Relaxed crystal structures

AcNbO4 (P21/c), relaxed in r2SCAN:
{"group": "P2_1/n", "cell": {"a": 7.432, "b": 7.575, "c": 7.21, "beta": 109.38}, "sites": [["Ac", "4e", 0.279, 0.1558, 0.1075], ["Nb", "4e", 0.2981, 0.1734, 0.6142], ["O", "4e", 0.2475, 0.9972, 0.4244], ["O", "4e", 0.3947, 0.3487, 0.4963], ["O", "4e", 0.4994, 0.1198, 0.8373], ["O", "4e", 0.1208, 0.2282, 0.7374]]}

AcVO4 (I41/a), relaxed in r2SCAN:
{"group": "I4_1/a", "origin": 2, "cell": {"a": 5.284, "c": 12.423}, "sites": [["Ac", "4a", 0, 0.25, 0.125], ["V", "4b", 0, 0.25, 0.625], ["O", "16f", 0.1147, 0.003, 0.7003]]}

AcVO4 (Pnma), relaxed in r2SCAN:
{"group": "Pnma", "cell": {"a": 8.719, "b": 5.53, "c": 7.13}, "sites": [["Ac", "4c", 0.183, 0.25, 0.1596], ["V", "4c", 0.0527, 0.25, 0.6848], ["O", "4c", 0.8704, 0.25, 0.6034], ["O", "4c", 0.1909, 0.25, 0.5183], ["O", "8d", 0.0753, -0.002, 0.8212]]}

AcVO4 (P21/c), relaxed in r2SCAN:
{"group": "P2_1/c", "cell": {"a": 5.62, "b": 7.299, "c": 8.611, "beta": 89.21}, "sites": [["Ac", "4e", 0.3362, 0.1852, 0.1924], ["V", "4e", 0.2056, 0.6838, 0.0516], ["O", "4e", 0.2853, 0.5888, 0.8788], ["O", "4e", 0.2427, 0.5386, 0.2041], ["O", "4e", 0.9233, 0.7713, 0.0503], ["O", "4e", 0.4219, 0.8477, 0.0758]]}
